Relaxed crystal structures

FeO(OH) (Cc), relaxed in r2SCAN+U:
{"group": "Cc", "cell": {"a": 6.968, "b": 7.12, "c": 5.024, "beta": 122.73}, "sites": [["Fe", "4a", 0.996, 0.1487, 0.008], ["O", "4a", 0.2029, 0.2833, 0.3523], ["O", "4a", 0.038, 0.1095, 0.6653], ["H", "4a", 0.1206, 0.1925, 0.602]]}

PbFeO3 (P4mm), relaxed in r2SCAN+U:
{"group": "P4mm", "cell": {"a": 3.696, "c": 4.755}, "sites": [["Pb", "1a", 0, 0, 0], ["Fe", "1b", 0.5, 0.5, 0.5563], ["O", "1b", 0.5, 0.5, 0.1664], ["O", "2c", 0.5, 0, 0.6786]]}

FeOF (Imma), relaxed in r2SCAN+U:
{"group": "Imma", "cell": {"a": 5.845, "b": 6.116, "c": 8.599}, "sites": [["Fe", "4e", 0, 0.25, 0.1042], ["O", "4a", 0, 0, 0], ["F", "4c", 0.25, 0.25, 0.25]]}

FePO4 (I-4), relaxed in r2SCAN:
{"group": "I-4", "cell": {"a": 5.11, "c": 7.638}, "sites": [["Fe", "2a", 0, 0, 0], ["P", "2c", 0, 0.5, 0.25], ["O", "8g", 0.1131, 0.2803, 0.1359]]}
